Relaxed structures from a DFT study of these cases:
- Hf(NO3)4 adsorbed on a full inhibitor layer of bis(dimethylamino)dimethylsilane (bound by SiMe2(NMe2)2 + H* → SiC4H12N* + C2H7N; 2.1 per nm²) on amorphous SiO2 with 4.1 OH per nm²
- the reaction O-H* + Hf(NO3)4 → O-Hf(NO3)3* + HNO3 at a full inhibitor layer of bis(dimethylamino)dimethylsilane (bound by SiMe2(NMe2)2 + H* → SiC4H12N* + C2H7N; 2.1 per nm²) on amorphous SiO2 with 4.1 OH per nm²
- the reaction O-[C4H12NSi]* + Hf(NO3)4 → O-Hf(NO3)3* + [C4H12NSi]NO3 at a full inhibitor layer of bis(dimethylamino)dimethylsilane (bound by SiMe2(NMe2)2 + H* → SiC4H12N* + C2H7N; 2.1 per nm²) on amorphous SiO2 with 4.1 OH per nm²
- Hf(NO3)4 adsorbed on a full inhibitor layer of bis(dimethylamino)dimethylsilane (bound by SiMe2(NMe2)2 + H* → SiC4H12N* + C2H7N; 2.1 per nm²), less one molecule per cell, on amorphous SiO2 with 4.1 OH per nm²
- the reaction O-H* + Hf(NO3)4 → O-Hf(NO3)3* + HNO3 at a full inhibitor layer of bis(dimethylamino)dimethylsilane (bound by SiMe2(NMe2)2 + H* → SiC4H12N* + C2H7N; 2.1 per nm²), less one molecule per cell, on amorphous SiO2 with 4.1 OH per nm²
- the reaction O-[C4H12NSi]* + Hf(NO3)4 → O-Hf(NO3)3* + [C4H12NSi]NO3 at a full inhibitor layer of bis(dimethylamino)dimethylsilane (bound by SiMe2(NMe2)2 + H* → SiC4H12N* + C2H7N; 2.1 per nm²), less one molecule per cell, on amorphous SiO2 with 4.1 OH per nm²

They can include metastable forms and reference structures, such as a clean host or a free molecule. Learned potentials proposed many of the starting structures, and made any amorphous part.

A slab (C12H45HfN7O72Si32), relaxed in r2SCAN+rVV10 with the first 34 atoms held:
169
Lattice="12.0481 0 0 -0.1842 12.0409 0 0 0 30" pbc="T T F"
H 6.495 8.504 6
H 1.397 2.37 6.221
H 5.891 4.253 6.189
H 11.44 11.547 6.236
O 0.269 11.591 6.618
O 0.771 2.226 6.933
O 8.161 3.645 7.092
H 10.633 4.226 7.212
Si 6.606 3.958 7.436
Si 6.571 8.685 7.449
Si 0.771 0.764 7.654
O 7.192 10.182 7.744
H 2.94 4.14 7.884
Si 9.444 3.98 8.027
O 5.941 2.668 8.148
O 7.549 7.546 8.092
O 5.076 8.57 8.086
O 2.237 0.405 8.21
O 6.488 5.182 8.481
O 9.145 0.083 8.704
O 11.695 0.874 8.784
O 9.067 5.368 8.81
O 3.884 10.753 8.875
O 9.703 2.679 8.951
Si 7.654 6.183 8.968
Si 7.948 10.878 9.001
Si 3.326 0.06 9.346
Si 10.2 1.178 9.301
Si 4.285 9.267 9.312
O 8.806 9.659 9.647
O 2.968 8.441 9.835
O 6.863 11.426 10.101
O 5.329 9.28 10.562
O 2.308 11.819 10.685
Si 3.006 4.292 9.336
O 3.003 5.888 9.469
O 4.473 1.162 9.661
Si 5.365 2.514 9.668
O 4.378 3.742 9.991
O 1.796 3.599 10.169
O 7.309 6.46 10.518
Si 2.849 7.023 10.576
O 6.536 2.621 10.802
O 10.349 1.096 10.904
Si 9.193 9.469 11.211
O 1.417 6.804 11.3
O 10.68 10.004 11.44
O 11.73 3.252 11.595
O 4.143 7.034 11.569
Si 1.296 3.313 11.689
O 9.014 7.962 11.737
Si 7.095 11.485 11.705
O 9.045 3.151 11.828
Si 4.983 8.395 11.914
O 7.976 0.845 12.022
Si 10.457 2.33 11.962
Si 7.605 2.413 12.008
Si 7.682 7.062 11.963
Si 2.005 0.296 12.132
O 8.15 10.333 12.106
O 1.982 1.929 12.23
O 0.31 11.839 12.321
O 6.414 7.941 12.523
O 1.682 4.582 12.659
Si 11.444 10.589 12.735
O 5.848 11.351 12.728
Si 1.15 6.126 12.755
O 3.997 9.247 12.866
O 8.014 5.913 13.026
O 0.332 9.364 13.218
O 11.673 6.176 13.309
O 2.734 11.608 13.26
O 10.754 1.755 13.438
H 4.989 5.822 13.376
O 7.046 2.695 13.506
O 1.919 7.159 13.769
O 10.359 11.161 13.809
H 5.185 4.158 13.905
Si 3.356 10.271 13.949
C 4.822 5.142 14.209
H 7.826 10.12 14.193
Si 1.133 8.496 14.326
H 3.741 5.082 14.354
Si 5.931 11.28 14.384
Si 10.281 0.606 14.467
Si 8.512 5.738 14.564
O 8.721 0.904 14.758
O 9.192 4.287 14.752
O 7.124 10.288 14.832
Si 7.38 1.808 14.856
Si 11.267 6.546 14.868
O 9.678 6.834 14.892
O 2.281 9.483 14.879
O 4.534 10.708 14.943
O 6.189 0.726 15.002
O 0 7.924 15.33
H 8.799 3.765 15.476
O 7.27 5.986 15.556
Si 5.652 5.744 15.742
O 11.776 5.378 15.826
H 5.375 8.17 15.776
O 11.093 0.658 15.851
H 4.107 3.312 15.875
O 7.488 2.749 16.155
H 10.176 9.498 16.187
H 1.661 0.724 16.301
H 3.881 7.393 16.307
H 1.557 3.207 16.447
H 6.752 3.426 16.394
C 4.969 7.348 16.373
H 8.844 10.563 16.636
H 2.585 11.437 16.682
H -0.01 2.562 16.876
C 4.453 3.482 16.894
N 5.579 4.419 16.905
C 9.837 10.215 16.936
C 1.701 11.984 17.027
Si 11.003 11.646 17.135
C 0.777 3.237 17.212
N 0.578 11.072 17.154
H 4.769 2.517 17.302
H 2.406 5.949 17.271
Si 0.173 4.975 17.37
H 5.258 7.537 17.411
H 3.615 3.844 17.499
O 6.165 10.417 17.518
H 8.955 4.782 17.637
H 1.789 9.417 17.565
H 9.994 3.351 17.677
H 1.273 7.165 17.841
C 1.54 6.111 17.918
H 9.711 9.679 17.882
H 2.153 0.429 17.981
H 0.08 9.204 17.967
C 0.904 9.92 17.973
H 1.2 2.853 18.142
C 9.726 4.258 18.221
C 5.992 4.734 18.274
H 6.787 5.481 18.266
O 5.287 0.083 18.392
N 10.891 5.095 18.447
H 9.65 0.945 18.526
H 9.84 6.945 18.506
N 5.836 11.057 18.453
C 10.67 0.568 18.65
H 6.381 3.837 18.766
H 11.312 1.424 18.865
H 5.153 5.122 18.867
H 1.847 5.902 18.946
H 1.128 10.186 19.019
C 10.54 6.339 19.105
H 9.273 3.954 19.173
H 11.429 6.939 19.3
H 10.496 11.956 19.529
O 6.173 10.771 19.681
O 4.1 2.07 19.763
O 7.023 1.748 20.038
H 10.058 6.135 20.068
Hf 5.337 0.447 20.534
O 3.248 11.419 20.575
N 3.934 2.638 20.913
N 7.709 1.423 21.097
O 3.305 3.628 21.076
O 8.777 1.863 21.348
N 3.517 10.788 21.681
O 7.083 0.563 21.834
O 4.538 1.996 21.867
O 2.784 10.011 22.189
O 4.676 11.112 22.156

A slab (C12H45HfN7O72Si32), relaxed in r2SCAN+rVV10 with the first 34 atoms held:
169
Lattice="12.0481 0 0 -0.1842 12.0409 0 0 0 30" pbc="T T F"
H 6.495 8.504 6
H 1.397 2.37 6.221
H 5.891 4.253 6.189
H 11.44 11.547 6.236
O 0.269 11.591 6.618
O 0.771 2.226 6.933
O 8.161 3.645 7.092
H 10.633 4.226 7.212
Si 6.606 3.958 7.436
Si 6.571 8.685 7.449
Si 0.771 0.764 7.654
O 7.192 10.182 7.744
H 2.94 4.14 7.884
Si 9.444 3.98 8.027
O 5.941 2.668 8.148
O 7.549 7.546 8.092
O 5.076 8.57 8.086
O 2.237 0.405 8.21
O 6.488 5.182 8.481
O 9.145 0.083 8.704
O 11.695 0.874 8.784
O 9.067 5.368 8.81
O 3.884 10.753 8.875
O 9.703 2.679 8.951
Si 7.654 6.183 8.968
Si 7.948 10.878 9.001
Si 3.326 0.06 9.346
Si 10.2 1.178 9.301
Si 4.285 9.267 9.312
O 8.806 9.659 9.647
O 2.968 8.441 9.835
O 6.863 11.426 10.101
O 5.329 9.28 10.562
O 2.308 11.819 10.685
Si 3.007 4.293 9.334
O 3.018 5.89 9.461
O 4.474 1.161 9.66
Si 5.364 2.514 9.666
O 4.376 3.739 9.992
O 1.794 3.605 10.166
O 7.306 6.463 10.516
Si 2.857 7.021 10.571
O 6.538 2.628 10.791
O 10.343 1.095 10.904
Si 9.187 9.472 11.215
O 1.419 6.797 11.281
O 10.672 10.012 11.454
O 11.731 3.249 11.588
O 4.144 7.032 11.573
Si 1.296 3.313 11.685
O 9.008 7.963 11.74
Si 7.092 11.489 11.706
O 9.045 3.156 11.816
Si 4.983 8.395 11.915
O 7.96 0.855 12.027
Si 10.454 2.333 11.958
Si 7.602 2.427 12.002
Si 7.677 7.061 11.962
Si 2 0.295 12.131
O 8.148 10.34 12.11
O 1.984 1.93 12.226
O 0.302 11.849 12.321
O 6.412 7.94 12.527
O 1.68 4.582 12.654
Si 1.147 6.127 12.737
Si 11.435 10.603 12.747
O 5.845 11.343 12.729
O 4 9.248 12.869
O 8.002 5.902 13.018
O 0.327 9.381 13.228
O 11.663 6.186 13.269
O 2.724 11.601 13.259
O 10.745 1.766 13.438
O 7.04 2.735 13.492
H 4.842 5.828 13.538
O 1.911 7.16 13.751
O 10.353 11.18 13.825
Si 3.353 10.27 13.951
H 5.087 4.168 14.065
Si 1.13 8.495 14.32
H 7.828 10.164 14.264
C 4.738 5.151 14.387
Si 5.916 11.31 14.385
Si 10.256 0.629 14.472
H 3.67 5.084 14.606
Si 8.509 5.727 14.552
O 8.693 0.93 14.742
O 9.201 4.282 14.746
Si 7.355 1.842 14.841
Si 11.259 6.54 14.829
O 9.672 6.832 14.863
O 2.286 9.47 14.879
O 7.109 10.34 14.882
O 4.526 10.721 14.945
O 6.147 0.774 14.959
O -0.007 7.91 15.314
H 8.813 3.764 15.475
O 7.282 5.973 15.558
H 5.352 8.191 15.744
O 11.77 5.353 15.767
O 11.051 0.696 15.867
Si 5.676 5.776 15.851
H 1.636 0.787 16.079
O 7.469 2.775 16.145
H 4.121 3.318 16.209
H 10.375 9.426 16.289
H 6.754 3.449 16.438
C 5.102 7.42 16.479
H 8.973 10.467 16.518
H 2.627 11.572 16.506
H 1.571 3.188 16.701
H 4.03 7.474 16.673
C 1.912 0.058 16.84
H 2.375 6.04 16.881
C 9.941 10.186 16.941
H 11.983 2.641 17.005
N 0.649 11.147 17.047
N 5.655 4.487 17.06
Si 11.056 11.667 17.121
C 4.496 3.604 17.192
Si 0.192 5.076 17.331
C 0.717 3.307 17.372
H 5.631 7.678 17.398
O 7.6 0.076 17.532
H 1.912 9.551 17.544
H 4.791 2.687 17.715
C 1.636 6.194 17.673
H 1.381 7.254 17.675
H 2.179 0.603 17.761
H 3.681 4.068 17.76
H 9.575 6.9 17.84
H 9.113 4.429 17.891
H 9.748 9.723 17.914
C 1.046 10.084 17.948
H 0.234 9.367 18.078
O 5.85 10.691 18.089
H 7.03 5.539 18.266
H 11.19 7.462 18.296
N 6.87 11.448 18.336
H 1.026 2.981 18.367
C 6.197 4.843 18.374
N 10.946 5.377 18.418
C 10.419 6.726 18.528
H 10.341 3.375 18.61
C 9.918 4.378 18.641
H 2.106 5.958 18.63
C 10.823 0.518 18.705
H 9.833 0.976 18.657
H 11.55 1.294 18.946
H 6.568 3.947 18.883
H 1.328 10.462 18.947
H 5.436 5.311 19.012
O 3.889 9.153 19.174
H 10.064 6.919 19.548
H 10.629 11.847 19.535
H 9.459 4.52 19.627
O 7.222 11.399 19.592
O 6.585 8.251 19.671
Hf 5.564 10.122 20.171
O 4.257 11.873 20.199
O 2.312 8.156 20.316
N 3.342 8.736 20.269
N 7.235 8.194 20.797
O 7.958 7.305 21.092
O 4.051 9.038 21.317
N 4.807 0.206 21.391
O 6.991 9.216 21.551
O 4.385 1.169 21.934
O 5.497 11.447 21.905

A slab (C12H45HfN7O72Si32), relaxed in r2SCAN+rVV10 with the first 34 atoms held:
169
Lattice="12.0481 0 0 -0.1842 12.0409 0 0 0 30" pbc="T T F"
H 6.495 8.504 6
H 1.397 2.37 6.221
H 5.891 4.253 6.189
H 11.44 11.547 6.236
O 0.269 11.591 6.618
O 0.771 2.226 6.933
O 8.161 3.645 7.092
H 10.633 4.226 7.212
Si 6.606 3.958 7.436
Si 6.571 8.685 7.449
Si 0.771 0.764 7.654
O 7.192 10.182 7.744
H 2.94 4.14 7.884
Si 9.444 3.98 8.027
O 5.941 2.668 8.148
O 7.549 7.546 8.092
O 5.076 8.57 8.086
O 2.237 0.405 8.21
O 6.488 5.182 8.481
O 9.145 0.083 8.704
O 11.695 0.874 8.784
O 9.067 5.368 8.81
O 3.884 10.753 8.875
O 9.703 2.679 8.951
Si 7.654 6.183 8.968
Si 7.948 10.878 9.001
Si 3.326 0.06 9.346
Si 10.2 1.178 9.301
Si 4.285 9.267 9.312
O 8.806 9.659 9.647
O 2.968 8.441 9.835
O 6.863 11.426 10.101
O 5.329 9.28 10.562
O 2.308 11.819 10.685
Si 3.006 4.293 9.334
O 3.012 5.89 9.464
O 4.473 1.162 9.661
Si 5.364 2.515 9.666
O 4.376 3.741 9.992
O 1.793 3.604 10.166
O 7.307 6.465 10.515
Si 2.854 7.022 10.573
O 6.537 2.628 10.793
O 10.343 1.093 10.904
Si 9.19 9.474 11.214
O 1.418 6.802 11.289
O 10.677 10.011 11.447
O 11.73 3.249 11.589
O 4.143 7.031 11.574
Si 1.296 3.315 11.686
O 9.011 7.966 11.739
Si 7.095 11.488 11.705
O 9.046 3.155 11.814
Si 4.983 8.394 11.915
O 7.956 0.855 12.033
Si 10.455 2.332 11.958
Si 7.602 2.428 12.004
Si 7.68 7.063 11.961
Si 2.001 0.297 12.131
O 8.155 10.344 12.107
O 1.983 1.931 12.226
O 0.304 11.848 12.325
O 6.412 7.938 12.526
O 1.679 4.584 12.656
Si 1.147 6.129 12.744
Si 11.435 10.601 12.744
O 5.846 11.332 12.722
O 3.997 9.245 12.868
O 8.014 5.904 13.012
O 0.323 9.378 13.229
O 11.665 6.187 13.283
O 2.728 11.604 13.258
O 10.745 1.765 13.438
O 7.048 2.74 13.496
H 4.843 5.774 13.538
O 1.91 7.163 13.759
O 10.347 11.179 13.817
Si 3.352 10.27 13.948
H 5.063 4.123 14.105
Si 1.127 8.498 14.325
H 7.877 10.217 14.348
C 4.731 5.12 14.404
Si 5.916 11.304 14.376
Si 10.261 0.626 14.472
Si 8.515 5.724 14.547
H 3.663 5.076 14.629
O 9.201 4.274 14.733
O 8.7 0.93 14.757
Si 7.358 1.843 14.844
Si 11.264 6.544 14.844
O 6.157 0.769 14.944
O 9.675 6.826 14.877
O 2.282 9.477 14.878
O 7.094 10.331 14.898
O 4.529 10.718 14.941
O -0.008 7.918 15.324
H 8.827 3.766 15.474
O 7.282 5.968 15.545
H 5.213 8.156 15.646
O 11.779 5.36 15.782
Si 5.68 5.771 15.849
O 11.066 0.679 15.862
H 10.135 9.547 16.13
H 1.638 0.733 16.187
O 7.46 2.762 16.157
H 4.117 3.324 16.301
C 5.097 7.421 16.449
H 1.668 3.265 16.491
H 6.751 3.435 16.464
H 2.585 11.461 16.552
H 8.835 10.575 16.745
H 0.096 2.576 16.826
H 4.054 7.439 16.771
C 9.85 10.218 16.943
C 1.707 12.002 16.913
N 5.673 4.511 17.087
H 2.332 6.111 17.142
N 0.598 11.081 17.089
Si 11.02 11.65 17.129
C 0.843 3.272 17.208
C 4.483 3.676 17.266
Si 0.184 4.993 17.332
H 5.721 7.765 17.277
H 1.83 9.442 17.514
O 5.184 0.266 17.622
H 8.997 4.597 17.571
H 10.121 3.24 17.712
H 3.673 4.21 17.778
H 1.174 7.226 17.841
H 2.181 0.462 17.855
H 4.742 2.798 17.864
C 1.505 6.188 17.854
H 9.809 9.626 17.861
C 0.962 9.961 17.936
H 0.138 9.246 17.996
H 1.221 2.895 18.161
C 9.786 4.157 18.197
H 7.058 5.597 18.251
H 9.709 6.85 18.271
C 6.219 4.913 18.385
N 10.888 5.08 18.397
O 4.56 10.3 18.383
N 5.077 11.484 18.465
H 9.727 0.896 18.646
C 10.76 0.535 18.684
H 1.897 5.961 18.848
H 11.406 1.394 18.87
H 6.578 4.035 18.932
C 10.427 6.344 18.939
H 5.456 5.409 19
H 1.228 10.269 18.961
H 11.262 7.023 19.116
H 9.329 3.88 19.156
O 6.889 8.748 19.396
H 10.658 11.907 19.547
O 5.692 11.668 19.603
O 4.075 7.964 19.662
H 9.921 6.185 19.899
O 8.896 8.872 20.269
N 7.739 9.119 20.308
Hf 5.181 9.706 20.379
N 4.215 7.294 20.759
O 3.773 6.209 20.933
O 3.2 10.409 20.973
O 7.174 9.789 21.257
O 4.903 7.944 21.649
N 3.617 10.943 22.085
O 4.89 10.789 22.248
O 2.911 11.502 22.851

A slab (C12H45HfN7O72Si32), relaxed in r2SCAN+rVV10 with the first 34 atoms held:
169
Lattice="12.0481 0 0 -0.1842 12.0409 0 0 0 30" pbc="T T F"
H 6.495 8.504 6
H 1.397 2.37 6.221
H 5.891 4.253 6.189
H 11.44 11.547 6.236
O 0.269 11.591 6.618
O 0.771 2.226 6.933
O 8.161 3.645 7.092
H 10.633 4.226 7.212
Si 6.606 3.958 7.436
Si 6.571 8.685 7.449
Si 0.771 0.764 7.654
O 7.192 10.182 7.744
H 2.94 4.14 7.884
Si 9.444 3.98 8.027
O 5.941 2.668 8.148
O 7.549 7.546 8.092
O 5.076 8.57 8.086
O 2.237 0.405 8.21
O 6.488 5.182 8.481
O 9.145 0.083 8.704
O 11.695 0.874 8.784
O 9.067 5.368 8.81
O 3.884 10.753 8.875
O 9.703 2.679 8.951
Si 7.654 6.183 8.968
Si 7.948 10.878 9.001
Si 3.326 0.06 9.346
Si 10.2 1.178 9.301
Si 4.285 9.267 9.312
O 8.806 9.659 9.647
O 2.968 8.441 9.835
O 6.863 11.426 10.101
O 5.329 9.28 10.562
O 2.308 11.819 10.685
Si 3 4.325 9.324
O 3.059 5.916 9.487
O 4.478 1.155 9.662
Si 5.344 2.521 9.654
O 4.342 3.728 9.989
O 1.749 3.678 10.122
O 7.304 6.481 10.509
Si 2.853 7.037 10.601
O 6.519 2.675 10.765
O 10.337 1.098 10.902
Si 9.215 9.481 11.212
O 1.404 6.79 11.291
O 10.688 10.046 11.466
O 11.73 3.278 11.568
Si 1.295 3.353 11.644
O 4.115 7.079 11.639
O 9.045 3.201 11.69
O 9.029 7.97 11.736
Si 7.132 11.493 11.726
Si 10.439 2.375 11.906
Si 7.609 2.484 11.938
Si 4.99 8.43 11.941
O 7.911 0.904 12
Si 7.688 7.076 11.953
Si 1.981 0.341 12.098
O 2.011 1.971 12.123
O 8.212 10.376 12.104
O 0.272 11.941 12.286
O 6.437 7.974 12.515
O 1.701 4.588 12.646
Si 11.438 10.681 12.748
Si 1.151 6.124 12.759
O 4.044 9.34 12.892
O 6.003 11.263 12.892
O 8 5.881 12.974
O 0.368 9.474 13.199
O 2.686 11.647 13.234
O 10.655 1.849 13.405
O 7.12 2.863 13.433
O 11.688 6.097 13.361
H 4.981 4.351 13.731
O 1.9 7.203 13.734
Si 3.318 10.336 13.948
O 10.416 11.281 13.87
H 4.641 7.044 14.268
Si 1.121 8.542 14.285
Si 10.224 0.72 14.477
O 9.299 4.124 14.537
Si 8.535 5.571 14.472
Si 5.843 11.475 14.504
H 2.571 1.887 14.604
H 0.812 2.114 14.571
O 8.626 0.918 14.706
Si 7.376 1.973 14.783
C 4.71 4.257 14.785
O 6.089 0.98 14.893
H 3.649 4.517 14.868
Si 11.255 6.56 14.89
O 9.642 6.692 14.883
O 2.275 9.507 14.875
H 10.164 4.089 14.963
O 4.42 10.905 14.97
H 4.813 3.212 15.072
C 1.693 2.123 15.212
O -0.058 7.974 15.23
C 4.986 7.156 15.297
H 5.719 7.962 15.329
H 7.723 10.229 15.314
O 7.291 5.536 15.48
O 6.843 10.64 15.547
H 1.827 3.151 15.577
O 9.106 9.364 15.6
Si 5.637 5.497 15.809
O 10.969 1.005 15.86
H 4.121 7.45 15.89
O 11.757 5.464 15.962
O 7.345 2.813 16.143
H 11.549 10.278 16.096
H 7.765 3.68 16.167
N 1.558 1.158 16.279
H 3.621 0.778 16.456
N 9.059 8.803 16.698
Si 0.096 0.523 16.923
C -0.061 10.711 16.996
C 2.759 1.039 17.082
H 0.954 10.328 17.091
O 9.957 8.224 17.234
H 4.977 3.137 17.321
H 1.889 7.286 17.31
O 7.877 8.82 17.341
O 4.923 9.284 17.305
H 10.065 3.826 17.423
H 2.284 4.457 17.447
N 5.403 5.189 17.471
O 8.657 11.528 17.515
H 3 1.971 17.611
H 0.991 3.258 17.565
Si 0.127 5.611 17.593
H 2.644 0.256 17.833
H 0.412 8.09 17.847
H 11.41 10.341 17.846
Hf 6.732 10.446 17.822
N 8.319 0.614 17.863
C 1.323 4.233 17.92
H 8.765 4.937 17.906
N 4.133 10.079 17.926
O 7.023 0.541 17.955
C 1.018 7.194 17.966
H 5.891 7.165 17.961
O 8.93 1.598 18.094
C 5.224 3.882 18.073
O 2.984 9.855 18.128
C 9.729 4.502 18.213
O 4.733 11.16 18.324
C 5.738 6.205 18.449
N 10.711 5.532 18.471
C 11.813 1.151 18.647
H 6.133 3.541 18.586
H 11.462 2.181 18.685
H 4.412 3.914 18.811
H 1.498 4.155 18.996
H 6.655 5.959 19.003
H 1.404 7.166 18.989
H 9.543 3.889 19.104
H 11.078 0.525 19.155
H 0.695 1.097 19.22
H 4.93 6.328 19.182
H 9.374 6.822 19.452
C 10.362 6.367 19.599
O 6.213 9.141 19.56
H 11.08 7.177 19.72
O 7.67 10.683 19.791
N 7.039 9.708 20.365
H 10.331 5.789 20.533
O 7.212 9.382 21.491

A slab (C12H44HfN6O69Si32), relaxed in r2SCAN+rVV10 with the first 34 atoms held:
164
Lattice="12.0481 0 0 -0.1842 12.0409 0 0 0 30" pbc="T T F"
H 6.495 8.504 6
H 1.397 2.37 6.221
H 5.891 4.253 6.189
H 11.44 11.547 6.235
O 0.269 11.591 6.618
O 0.771 2.226 6.933
O 8.161 3.645 7.092
H 10.633 4.226 7.212
Si 6.606 3.958 7.436
Si 6.571 8.685 7.449
Si 0.771 0.764 7.654
O 7.192 10.182 7.744
H 2.94 4.14 7.884
Si 9.444 3.98 8.027
O 5.941 2.668 8.148
O 7.549 7.546 8.092
O 5.076 8.57 8.086
O 2.237 0.405 8.21
O 6.488 5.182 8.481
O 9.145 0.083 8.704
O 11.695 0.874 8.784
O 9.067 5.368 8.81
O 3.884 10.753 8.875
O 9.703 2.679 8.951
Si 7.654 6.183 8.968
Si 7.948 10.878 9.001
Si 3.326 0.06 9.346
Si 10.2 1.178 9.301
Si 4.285 9.267 9.312
O 8.806 9.659 9.647
O 2.968 8.441 9.835
O 6.863 11.426 10.101
O 5.329 9.28 10.562
O 2.308 11.819 10.685
Si 3.001 4.315 9.327
O 3.043 5.908 9.478
O 4.476 1.159 9.664
Si 5.349 2.522 9.655
O 4.351 3.734 9.99
O 1.765 3.653 10.139
O 7.303 6.48 10.51
Si 2.856 7.032 10.591
O 6.53 2.682 10.759
O 10.33 1.083 10.903
Si 9.22 9.481 11.207
O 1.408 6.798 11.286
O 10.707 10.019 11.443
O 11.73 3.253 11.566
O 4.123 7.062 11.621
O 9.057 3.181 11.718
Si 1.293 3.335 11.658
O 9.021 7.973 11.738
Si 7.129 11.485 11.726
Si 10.447 2.347 11.925
Si 7.607 2.486 11.947
Si 4.984 8.421 11.932
O 7.888 0.903 12.019
Si 7.682 7.081 11.953
Si 1.988 0.327 12.111
O 8.234 10.391 12.093
O 2.005 1.958 12.168
O 0.281 11.913 12.297
O 6.423 7.963 12.522
O 1.671 4.586 12.651
Si 1.135 6.126 12.742
Si 11.439 10.652 12.736
O 4.011 9.309 12.872
O 5.992 11.225 12.867
O 7.993 5.892 12.983
O 0.366 9.445 13.196
O 2.698 11.634 13.244
O 11.652 6.145 13.296
O 10.7 1.806 13.417
O 7.112 2.889 13.435
H 4.96 4.946 13.466
O 1.887 7.175 13.75
O 10.392 11.227 13.848
Si 3.332 10.317 13.949
Si 1.12 8.526 14.291
Si 10.226 0.67 14.469
H 4.847 3.55 14.542
O 9.315 4.178 14.537
C 4.692 4.626 14.477
Si 8.532 5.61 14.483
Si 5.891 11.43 14.494
H 3.621 4.819 14.597
H 4.53 7.475 14.58
O 8.646 0.96 14.699
O 6.091 0.961 14.84
H 2.643 1.718 14.83
H 0.899 2.026 14.761
Si 7.367 1.971 14.767
Si 11.233 6.564 14.834
O 9.625 6.755 14.891
O 2.278 9.489 14.873
O 4.465 10.839 14.955
H 10.109 4.13 15.085
O -0.071 7.963 15.236
C 1.76 1.971 15.428
H 5.929 8.119 15.444
O 7.284 5.578 15.496
C 5.1 7.413 15.508
O 6.946 10.702 15.507
Si 5.615 5.636 15.731
H 1.923 2.979 15.834
O 10.985 0.84 15.864
O 11.734 5.423 15.861
O 7.323 2.807 16.136
H 7.471 3.762 16.119
H 4.416 7.724 16.299
H 11.372 10.051 16.313
N 1.55 0.97 16.45
H 3.606 0.597 16.703
H 4.015 3.478 16.71
H 0.987 10.182 16.885
Si 0.044 0.332 16.982
C -0.035 10.518 17.063
C 2.705 0.763 17.305
N 5.336 5.007 17.292
H 1.986 6.876 17.254
Hf 7.045 10.84 17.441
H 0.374 3.088 17.523
Si -0.045 5.542 17.531
C 4.595 3.797 17.574
H 9.061 7.127 17.642
O 8.483 0.586 17.723
H 8.754 4.708 17.708
H 0.668 7.948 17.724
H 1.832 4.023 17.789
H 5.256 2.969 17.857
C 1.097 6.961 17.888
O 8.943 9.974 17.917
H 2.384 11.92 17.934
H 2.897 1.618 17.97
C 0.77 3.965 18.03
O 6.446 8.787 17.967
H 11.692 10.138 18.035
O 5.031 10.394 18.099
O 6.394 0.638 18.203
H 10.091 3.665 18.203
H 6.673 6.346 18.213
N 7.543 1.239 18.316
N 10.502 5.729 18.323
H 10.527 7.828 18.349
N 5.241 9.129 18.284
H 3.901 3.965 18.408
C 9.588 4.609 18.417
C 9.821 7.003 18.429
C 6.03 5.503 18.465
C 11.543 0.906 18.673
H 11.025 1.862 18.678
O 4.42 8.381 18.698
O 7.701 2.242 18.92
H 6.656 4.717 18.905
H 1.433 6.901 18.927
H 10.876 0.167 19.12
H 0.682 3.808 19.107
H 5.322 5.837 19.233
N 8.879 10.129 19.218
H 0.362 0.994 19.334
H 9.151 4.537 19.42
H 9.315 7.086 19.399
O 7.781 10.644 19.609
O 9.777 9.818 19.934
